Relaxed point defects in Cu2SiMgS4 (I-4)

Each is one defect in a periodic cell, named by the atoms that it adds and removes. Nearby atoms may have rearranged, and its site needn't be the most stable one. Unless it was free, the lattice is the bulk crystal's, which may come from another functional.

Mg in place of one S atom (Cu12Mg7S23Si6, charge +2), relaxed in r2SCAN:
48
Lattice="2.6458 -7.9374 -5.3236 2.6458 7.9374 -5.3236 7.9374 -2.6458 5.3236" pbc="T T T"
Cu 5.284 -2.692 -7.94
Cu 4.815 2.973 -7.562
S 6.507 -1.244 -6.657
S 4.05 1.187 -6.589
S 4.185 -4.109 -6.456
Cu 7.922 -2.61 -5.41
Cu 2.769 -2.639 -5.324
Si 5.333 -0.025 -5.336
Si 10.454 0.026 -5.341
Si 5.29 5.343 -5.252
Si 5.506 -5.425 -5.196
Mg 2.974 -5.765 -4.782
S 6.718 -4.056 -4.083
S 4.054 -1.197 -4.081
S 9.232 -1.181 -4.128
S 6.609 1.2 -4.141
S 3.967 4.112 -4.11
S 11.807 -4.205 -4.035
Mg 5.214 -7.751 -2.817
Cu 7.995 -5.276 -2.657
Mg 10.472 -2.697 -2.7
Mg 5.361 -2.645 -2.655
Cu 2.728 0.041 -2.667
Cu 7.918 0.019 -2.672
Mg 5.331 2.673 -2.703
S 6.727 -6.598 -1.279
S 9.125 1.349 -1.259
S 9.194 -9.146 -1.199
S 9.167 -4.007 -1.18
S 3.818 -3.877 -1.205
S 6.812 -1.364 -1.224
S 1.5 -1.235 -1.179
S 3.976 1.308 -1.241
S 6.776 3.965 -1.241
Cu 10.207 4.9 -0.294
Cu 10.622 -0.002 -0.084
Cu 5.285 -5.265 -0.018
Si 7.992 -2.659 -0.001
Cu 5.33 -0.087 0.01
Si 7.887 2.593 -0.025
S 9.218 -6.724 1.226
S 6.657 -3.832 1.214
S 9.316 -1.472 1.207
S 6.612 1.416 1.214
S 3.948 -1.421 1.306
Mg 8.056 0.06 2.545
Mg 7.937 -5.195 2.735
Cu 5.371 -2.673 2.676

Mg in place of one S atom (Cu12Mg7S23Si6, charge -2), loosely relaxed in r2SCAN:
48
Lattice="2.6458 -7.9374 -5.3236 2.6458 7.9374 -5.3236 7.9374 -2.6458 5.3236" pbc="T T T"
Cu 5.215 -0.015 -10.313
Cu 5.164 -2.702 -7.777
Cu 6.013 2.276 -7.143
S 6.49 -1.282 -6.592
S 4.149 -4.239 -6.401
S 4.086 1.287 -6.331
Cu 8.083 -2.57 -5.455
Cu 2.749 -2.621 -5.385
Si 5.323 -0.096 -5.271
Cu 2.629 2.696 -5.205
Si 5.14 5.558 -5.172
Si 5.589 -5.609 -5.141
Mg 3.076 -5.629 -4.302
S 6.878 -4.063 -4.248
S 9.347 -1.162 -4.162
S 11.814 -4.303 -4.072
S 6.663 1.155 -4.131
S 4.089 -1.328 -4.008
S 3.935 4.198 -3.991
Mg 4.665 -7.486 -3.051
Mg 10.851 -2.519 -2.798
Mg 5.375 2.687 -2.778
Cu 7.998 -5.301 -2.68
Mg 5.323 -3.067 -2.706
Cu 2.671 -0.097 -2.651
Cu 7.945 -0.084 -2.684
S 6.673 -6.669 -1.414
S 4.032 1.272 -1.414
S 9.267 -3.894 -1.335
S 6.735 -1.485 -1.329
S 9.152 1.265 -1.266
S 6.861 3.902 -1.311
S 9.132 -9.274 -1.236
S 1.277 -1.195 -1.171
S 3.695 -3.634 -1.041
Si 7.87 -7.881 -0.172
Cu 5.271 -5.292 -0.16
Si 7.988 -2.693 -0.09
Cu 5.285 -0.151 -0.069
Si 7.905 2.518 -0.031
S 9.147 -6.662 1.098
S 6.624 -3.844 1.14
S 9.243 -1.537 1.227
S 6.618 1.3 1.173
S 3.765 -1.199 1.39
Cu 5.283 -2.526 2.524
Mg 7.92 -5.252 2.676
Mg 7.985 -0.05 2.664

Mg in place of one S atom (Cu12Mg7S23Si6, charge -4), loosely relaxed in r2SCAN:
48
Lattice="2.6458 -7.9374 -5.3236 2.6458 7.9374 -5.3236 7.9374 -2.6458 5.3236" pbc="T T T"
Cu 5.187 -2.739 -7.744
Cu 5.94 2.582 -7.361
S 6.49 -1.209 -6.646
S 4.084 -4.265 -6.483
S 4.102 1.318 -6.472
Cu 8.012 -2.511 -5.411
Si 5.3 -0.06 -5.326
Cu 2.681 2.705 -5.26
Cu 7.731 2.851 -5.297
Si 5.516 -5.609 -5.24
Cu 3.264 7.45 -5.121
Si 4.965 5.897 -4.942
Mg 2.917 -5.665 -4.472
S 6.705 -4.008 -4.293
S 9.359 -1.067 -4.291
S 4.05 -1.298 -4.112
S 6.596 1.132 -4.086
S 11.842 -4.26 -3.994
S 3.901 4.166 -3.947
Mg 4.816 -7.454 -3.12
Mg 10.608 -2.505 -2.824
Cu 2.691 0.034 -2.796
Mg 10.463 2.515 -2.816
Mg 5.393 2.745 -2.765
Cu 7.841 -5.242 -2.729
Mg 5.061 -3.18 -2.674
Cu 7.956 -0.149 -2.715
S 1.486 -1.529 -1.678
S 6.296 -6.299 -1.414
S 6.66 -1.501 -1.36
S 4.051 1.271 -1.439
S 9.169 -3.869 -1.345
S 9.085 1.283 -1.231
S 6.863 3.944 -1.238
S 9.738 -9.701 -0.806
S 3.669 -3.533 -0.758
Si 7.804 -7.805 -0.697
Cu 10.619 -5.279 -0.083
Si 7.925 -2.648 -0.076
Cu 5.309 -0.122 -0.013
Si 7.917 2.575 0.052
S 9.01 -6.655 0.863
S 6.624 -3.749 1.232
S 9.169 -1.415 1.171
S 6.6 1.374 1.252
S 4.032 -1.188 1.599
Mg 7.712 -0.224 2.8
Cu 5.529 -2.428 2.872

Mg in place of one S atom (Cu12Mg7S23Si6, charge +1, atomic moments summing to 0.4 μB), relaxed in r2SCAN:
48
Lattice="2.6458 -7.9374 -5.3236 2.6458 7.9374 -5.3236 7.9374 -2.6458 5.3236" pbc="T T T"
Cu 5.271 -2.691 -7.897
Cu 4.868 2.868 -7.605
S 6.505 -1.23 -6.644
S 3.996 1.2 -6.487
S 4.192 -4.138 -6.433
Cu 7.976 -2.555 -5.423
Si 10.468 0.024 -5.388
Cu 2.767 -2.656 -5.318
Si 5.325 -0.036 -5.324
Si 5.595 -5.426 -5.176
Mg 3.054 -5.828 -4.698
S 6.795 -4.001 -4.106
S 4.058 -1.219 -4.063
S 9.27 -1.166 -4.121
S 6.623 1.189 -4.145
S 3.969 4.136 -4.097
S 11.801 -4.227 -4.024
Mg 4.949 -7.644 -2.991
Mg 5.376 -2.682 -2.663
Mg 10.517 -2.681 -2.691
Cu 2.736 0.03 -2.663
Cu 7.926 0.007 -2.672
Mg 5.368 2.697 -2.734
Cu 7.983 -5.289 -2.646
S 6.687 -6.659 -1.351
S 4.021 1.328 -1.299
S 6.798 3.976 -1.254
S 9.183 -9.183 -1.204
S 9.17 -4.002 -1.181
S 3.807 -3.894 -1.22
S 6.805 -1.375 -1.228
S 1.483 -1.258 -1.213
S 9.123 1.341 -1.248
Cu 5.303 -5.296 -0.066
Cu 10.355 4.983 -0.093
Si 7.98 -2.669 0.002
Si 2.635 -2.585 0.049
Cu 5.321 -0.083 -0.01
Cu 10.578 0.023 -0.002
Si 7.888 2.598 -0.023
S 9.209 -6.733 1.212
S 6.623 -3.834 1.202
S 9.276 -1.487 1.243
S 6.612 1.407 1.21
S 3.875 -1.362 1.287
Cu 5.321 -2.605 2.621
Mg 8.027 0.056 2.593
Mg 7.915 -5.212 2.714

Mg in place of one S atom (Cu12Mg7S23Si6, charge -1, atomic moments summing to 0.4 μB), loosely relaxed in r2SCAN:
48
Lattice="2.6458 -7.9374 -5.3236 2.6458 7.9374 -5.3236 7.9374 -2.6458 5.3236" pbc="T T T"
Cu 5.227 -2.711 -7.838
Cu 5.837 2.148 -7.243
S 6.495 -1.28 -6.603
S 4.184 -4.203 -6.411
S 3.995 1.236 -6.336
Cu 2.737 -2.657 -5.355
Cu 8.023 -2.569 -5.417
Si 5.303 -0.094 -5.295
Si 5.627 -5.59 -5.176
Cu 2.596 2.697 -5.206
Cu 13.129 -2.732 -5.135
Mg 3.084 -5.649 -4.427
S 6.837 -4.057 -4.177
S 9.313 -1.158 -4.142
S 6.64 1.148 -4.142
S 3.982 4.166 -4.051
S 11.827 -4.242 -4.032
S 4.072 -1.312 -4.024
Mg 4.733 -7.529 -3.06
Mg 5.414 2.707 -2.772
Mg 5.416 -2.828 -2.678
Mg 10.671 -2.588 -2.718
Cu 2.712 -0.064 -2.654
Cu 7.96 -0.021 -2.675
Cu 7.989 -5.303 -2.648
S 6.654 -6.687 -1.417
S 4.077 1.29 -1.411
S 9.209 -3.94 -1.26
S 6.791 -1.4 -1.252
S 6.839 3.948 -1.265
S 9.145 -9.236 -1.21
S 3.751 -3.769 -1.194
S 1.377 -1.227 -1.182
S 9.152 1.319 -1.24
Cu 5.213 -5.333 -0.192
Si 7.841 -7.879 -0.135
Si 7.974 -2.69 -0.024
Cu 5.305 -0.097 -0.022
Si 7.915 2.577 -0.008
Si 2.592 -2.488 0.075
S 9.14 -6.685 1.116
S 6.597 -3.859 1.157
S 6.638 1.363 1.208
S 9.238 -1.529 1.27
S 3.808 -1.268 1.337
Cu 5.292 -2.565 2.565
Mg 7.931 -5.234 2.681
Mg 7.997 -0.005 2.669

Mg in place of one S atom (Cu12Mg7S23Si6, charge -3, atomic moments summing to 0.5 μB), loosely relaxed in r2SCAN:
48
Lattice="2.6458 -7.9374 -5.3236 2.6458 7.9374 -5.3236 7.9374 -2.6458 5.3236" pbc="T T T"
Cu 5.194 -2.739 -7.797
Cu 5.927 2.451 -7.233
S 6.485 -1.252 -6.62
S 4.088 -4.207 -6.481
S 4.088 1.284 -6.514
Cu 2.677 -2.645 -5.367
Cu 8.032 -2.527 -5.408
Si 5.302 -0.06 -5.332
Cu 2.683 2.693 -5.296
Si 5.463 -5.487 -5.19
Cu 3.166 7.454 -5.086
Si 4.95 5.882 -4.999
Mg 2.908 -5.79 -4.454
S 9.353 -1.07 -4.281
S 6.707 -3.968 -4.232
S 4.038 -1.264 -4.099
S 6.569 1.173 -4.101
S 11.847 -4.246 -4.018
S 3.916 4.165 -4.003
Mg 4.827 -7.605 -3.099
Mg 10.567 -2.549 -2.829
Cu 7.972 -0.072 -2.751
Cu 2.714 0.066 -2.763
Mg 10.494 2.513 -2.816
Cu 7.822 -5.257 -2.7
Mg 5.334 2.729 -2.725
Mg 5.222 -2.908 -2.613
S 1.445 -1.445 -1.632
S 6.267 -6.362 -1.45
S 9.165 -3.904 -1.323
S 6.739 -1.409 -1.315
S 3.993 1.303 -1.333
S 9.096 1.301 -1.241
S 6.838 3.935 -1.245
S 9.65 -9.664 -0.883
S 3.675 -3.534 -0.916
Si 7.829 -7.861 -0.646
Cu 5.073 -5.09 -0.051
Si 7.955 -2.652 -0.064
Cu 5.332 -0.085 0.006
Si 7.914 2.578 0.038
S 9.07 -6.721 0.928
S 6.63 -3.79 1.184
S 9.21 -1.42 1.172
S 6.606 1.392 1.271
S 4.022 -1.249 1.513
Cu 5.511 -2.512 2.791
Mg 7.787 -0.188 2.769

Mg in place of one S atom (Cu12Mg7S23Si6, charge -5, atomic moments summing to 0.5 μB), loosely relaxed in r2SCAN:
48
Lattice="2.6458 -7.9374 -5.3236 2.6458 7.9374 -5.3236 7.9374 -2.6458 5.3236" pbc="T T T"
Cu 5.171 -2.774 -7.733
S 6.488 -1.229 -6.638
S 4.072 -4.301 -6.451
S 4.11 1.31 -6.474
Cu 2.712 -2.616 -5.382
Cu 8.067 -2.483 -5.426
Si 5.308 -0.07 -5.325
Cu 2.682 2.678 -5.263
Cu 7.711 2.856 -5.331
Si 5.524 -5.6 -5.166
Cu 3.242 7.469 -5.062
Si 4.945 5.916 -4.93
Mg 2.889 -5.696 -4.472
S 6.751 -3.958 -4.295
S 9.425 -1.035 -4.345
S 4.056 -1.281 -4.093
S 6.607 1.13 -4.094
S 11.832 -4.286 -3.985
S 3.882 4.122 -3.933
Mg 4.808 -7.451 -3.13
Mg 10.623 -2.49 -2.85
Cu 7.993 -0.176 -2.752
Cu 2.673 0.052 -2.787
Mg 10.449 2.529 -2.82
Mg 5.369 2.708 -2.756
Cu 7.847 -5.212 -2.709
Mg 5.036 -3.234 -2.705
Cu 3.321 -5.355 -2.059
S 1.458 -1.513 -1.698
S 6.303 -6.307 -1.428
S 6.662 -1.502 -1.373
S 4.037 1.259 -1.406
S 9.191 -3.845 -1.34
S 6.859 3.922 -1.257
S 9.09 1.261 -1.241
S 9.7 -9.748 -0.822
Si 7.909 -7.75 -0.776
S 3.646 -3.521 -0.778
Si 7.917 -2.641 -0.075
Cu 5.307 -0.129 0.007
Si 7.908 2.562 0.043
S 9.037 -6.606 0.877
S 6.602 -3.752 1.209
S 9.136 -1.398 1.186
S 6.59 1.387 1.255
S 4.048 -1.187 1.638
Mg 7.643 -0.213 2.833
Cu 5.518 -2.417 2.874

Mg in place of one Cu atom (Cu11Mg7S24Si6, charge +1), loosely relaxed in r2SCAN:
48
Lattice="2.6458 -7.9374 -5.3236 2.6458 7.9374 -5.3236 7.9374 -2.6458 5.3236" pbc="T T T"
Cu 5.316 -2.651 -7.978
Cu 5.272 2.626 -7.962
Mg 8.001 -0.025 -7.942
S 6.474 -1.288 -6.569
S 4.091 1.296 -6.55
S 4.111 -3.985 -6.543
Si 5.338 -5.26 -5.341
Cu 2.658 -2.632 -5.319
Cu 7.932 -2.618 -5.335
Si 5.291 0.002 -5.325
Cu 7.935 2.65 -5.303
Si 5.315 5.244 -5.324
S 6.615 -4.077 -4.103
S 3.993 -1.183 -4.096
S 9.285 -1.171 -4.116
S 6.595 1.181 -4.097
S 3.977 4.101 -4.108
S 4.07 -6.442 -4.038
S 11.799 -4.145 -4.037
Cu 7.933 -5.274 -2.664
Mg 5.293 -2.641 -2.664
Cu 2.644 0.017 -2.675
Cu 7.936 -0.007 -2.662
Mg 5.286 2.636 -2.68
Mg 10.554 2.574 -2.709
Cu 7.915 5.271 -2.677
Mg 10.515 -2.617 -2.615
S 9.087 -9.171 -1.307
S 1.494 -1.421 -1.3
S 6.752 -6.598 -1.215
S 3.85 -3.972 -1.231
S 9.11 -3.959 -1.207
S 6.753 -1.352 -1.228
S 3.831 1.342 -1.234
S 9.105 1.342 -1.217
S 6.728 3.959 -1.239
Si 7.925 -7.897 0.002
Si 7.925 -2.651 0.007
Cu 5.286 -0.014 -0.019
Cu 10.572 -0.009 0.003
Si 7.878 2.628 -0.029
S 9.274 -6.771 1.217
S 6.633 -3.837 1.247
S 3.943 -1.469 1.206
S 9.23 -1.46 1.233
S 6.591 1.46 1.209
Mg 7.965 0.065 2.606
Mg 7.937 -2.649 5.32

Si in place of one S atom (Cu12Mg6S23Si7, charge -2), relaxed in r2SCAN:
48
Lattice="2.6458 -7.9374 -5.3236 2.6458 7.9374 -5.3236 7.9374 -2.6458 5.3236" pbc="T T T"
Cu 5.31 -2.555 -7.999
Cu 5.237 2.68 -7.94
S 4.172 -3.93 -6.616
S 6.521 -1.286 -6.512
S 4.069 1.313 -6.458
Cu 2.694 -2.672 -5.371
Cu 7.98 -2.633 -5.293
Si 5.308 -0.009 -5.313
Cu 2.628 2.671 -5.251
Si 5.197 -5.388 -5.234
S 11.874 -4.117 -4.167
S 6.659 -4.104 -4.141
S 4.017 -1.209 -4.082
S 9.324 -1.173 -4.086
S 6.609 1.197 -4.087
S 3.996 4.159 -4.093
Si 3.792 -6.536 -4.009
Mg 5.327 -7.902 -2.695
Cu 7.947 -5.28 -2.669
Mg 5.291 -2.774 -2.717
Mg 10.684 -2.622 -2.69
Cu 2.672 0.004 -2.66
Cu 7.929 -0.028 -2.661
Mg 10.553 2.637 -2.657
Mg 5.27 2.657 -2.687
Cu 7.919 5.251 -2.664
S 9.062 -9.219 -1.277
S 9.17 -3.916 -1.253
S 1.453 -1.368 -1.284
S 6.727 -1.393 -1.264
S 3.859 1.366 -1.282
S 6.765 -6.611 -1.214
S 3.8 -3.941 -1.214
S 9.112 1.316 -1.223
S 6.749 3.916 -1.234
Cu 5.259 0.002 -0.057
Si 7.955 -7.898 -0.007
Cu 5.282 -5.277 -0.016
Si 2.656 -2.605 -0.015
Si 7.949 -2.647 -0.026
Si 7.91 2.605 0.011
S 9.214 -6.691 1.226
S 6.647 -3.83 1.209
S 3.984 -1.475 1.222
S 6.628 1.4 1.229
S 9.207 -1.465 1.251
Mg 7.977 0.02 2.745
Cu 7.936 -2.642 5.281

Si in place of one S atom (Cu12Mg6S23Si7, charge -1, atomic moments summing to 0.5 μB), relaxed in r2SCAN:
48
Lattice="2.6458 -7.9374 -5.3236 2.6458 7.9374 -5.3236 7.9374 -2.6458 5.3236" pbc="T T T"
Cu 5.304 -2.56 -8.022
Mg 7.901 0.08 -7.892
Cu 5.333 2.6 -7.861
S 4.146 -3.923 -6.627
S 6.489 -1.309 -6.507
S 4.063 1.283 -6.469
Cu 2.678 -2.661 -5.351
Si 5.254 -5.304 -5.33
Cu 7.992 -2.634 -5.301
Si 5.293 -0.022 -5.296
Cu 2.625 2.674 -5.277
Cu 7.941 2.654 -5.304
S 11.868 -4.11 -4.167
Si 3.788 -6.513 -4.124
S 6.651 -4.087 -4.142
S 4.003 -1.215 -4.068
S 9.323 -1.18 -4.084
S 6.603 1.18 -4.087
S 3.99 4.149 -4.102
Cu 7.94 -5.283 -2.68
Mg 5.312 -2.731 -2.689
Mg 10.64 -2.659 -2.677
Cu 2.665 0.005 -2.659
Cu 7.928 -0.032 -2.656
Mg 10.588 2.592 -2.696
Mg 5.283 2.661 -2.697
Cu 7.873 5.286 -2.714
S 9.064 -9.243 -1.304
S 1.441 -1.377 -1.299
S 3.86 1.367 -1.283
S 6.748 3.93 -1.252
S 6.795 -6.604 -1.182
S 3.836 -3.915 -1.177
S 9.148 -3.939 -1.23
S 6.732 -1.376 -1.234
S 9.117 1.325 -1.241
Si 7.977 -7.943 -0.006
Si 2.637 -2.589 -0.003
Si 7.945 -2.647 -0.006
Cu 5.267 0.012 -0.03
Si 7.916 2.619 -0.015
S 9.307 -6.794 1.246
S 6.649 -3.83 1.238
S 9.225 -1.461 1.242
S 3.905 -1.392 1.246
S 6.633 1.427 1.219
Mg 7.961 0.012 2.704
Cu 7.933 -2.653 5.252

Si in place of one Cu atom (Cu11Mg6S24Si7, charge +3), loosely relaxed in r2SCAN:
48
Lattice="2.6458 -7.9374 -5.3236 2.6458 7.9374 -5.3236 7.9374 -2.6458 5.3236" pbc="T T T"
Cu 5.274 -0.015 -10.573
Cu 5.267 -2.688 -7.976
Si 5.296 2.64 -7.981
Mg 8.074 -0.097 -7.926
S 4.118 1.371 -6.676
S 6.485 -1.321 -6.581
S 4.056 -3.964 -6.51
Si 10.573 -0.126 -5.361
Si 5.326 -5.179 -5.339
Cu 7.942 -2.659 -5.328
Cu 2.669 -2.609 -5.255
Si 5.406 -0.004 -5.322
Si 5.176 5.31 -5.269
S 11.885 -4.154 -4.091
S 6.611 -4.094 -4.053
S 9.258 -1.187 -4.09
S 3.984 -1.059 -4.138
S 6.62 1.246 -4.131
S 3.949 4.043 -4.103
S 3.942 -6.461 -3.969
Mg 5.324 -2.533 -2.756
Cu 7.986 -5.289 -2.66
Mg 10.5 -2.747 -2.74
Cu 7.9 0.014 -2.678
Cu 2.62 0.045 -2.65
Mg 5.264 2.609 -2.607
Mg 10.499 2.743 -2.607
Cu 7.948 5.256 -2.648
S 3.797 -4 -1.339
S 9.097 1.343 -1.268
S 9.175 -9.285 -1.226
S 6.846 -6.648 -1.198
S 9.141 -3.981 -1.188
S 1.446 -1.304 -1.207
S 6.745 -1.339 -1.247
S 6.737 3.942 -1.227
S 3.762 1.334 -1.145
Cu 5.331 -5.305 -0.056
Cu 10.537 0.012 -0.062
Si 7.936 -2.638 -0.026
Cu 5.298 0.001 0.002
Si 7.917 2.625 -0.014
S 6.609 -3.83 1.174
S 3.975 -1.538 1.169
S 9.254 -1.453 1.188
S 6.623 1.446 1.219
S 9.322 -6.78 1.341
Mg 7.952 0.002 2.624

Si in place of one Cu atom (Cu11Mg6S24Si7, charge +2, atomic moments summing to 0.6 μB), relaxed in r2SCAN:
48
Lattice="2.6458 -7.9374 -5.3236 2.6458 7.9374 -5.3236 7.9374 -2.6458 5.3236" pbc="T T T"
Cu 5.291 0.036 -10.586
Si 5.127 2.516 -8.066
Cu 5.283 -2.628 -7.97
Mg 8.014 -0.093 -7.981
S 4.112 -3.98 -6.553
S 6.482 -1.291 -6.542
S 4.021 1.256 -6.391
Si 5.385 -5.215 -5.38
Si 10.574 -0.037 -5.364
Cu 2.713 -2.585 -5.332
Cu 7.983 -2.605 -5.324
Si 5.18 5.281 -5.323
Si 5.349 -0.043 -5.233
S 4.05 -6.436 -4.078
S 6.659 -4.088 -4.106
S 11.893 -4.099 -4.083
S 9.311 -1.153 -4.069
S 6.624 1.206 -4.082
S 3.96 4.082 -4.073
S 4.015 -1.201 -4.036
Cu 7.971 -5.294 -2.668
Mg 5.343 -2.681 -2.673
Mg 10.557 -2.687 -2.669
Cu 2.645 -0.004 -2.653
Cu 7.939 0.011 -2.643
Mg 5.321 2.657 -2.636
Mg 10.486 2.736 -2.64
S 3.708 -4.061 -1.362
S 9.153 -9.237 -1.231
S 6.778 -6.644 -1.248
S 9.132 -3.967 -1.216
S 6.751 -1.352 -1.246
S 1.425 -1.315 -1.224
S 3.838 1.338 -1.234
S 9.122 1.353 -1.225
S 6.77 3.973 -1.222
Cu 5.261 -5.321 -0.079
Si 7.928 -2.653 -0.02
Cu 5.307 0.004 -0.015
Si 7.936 2.656 0.003
Cu 10.5 0.02 0.052
S 3.955 -1.534 1.136
S 9.264 -6.645 1.201
S 6.572 -3.844 1.151
S 9.22 -1.497 1.244
S 6.639 1.457 1.215
Mg 7.95 0.015 2.637
Cu 5.304 -2.646 2.653
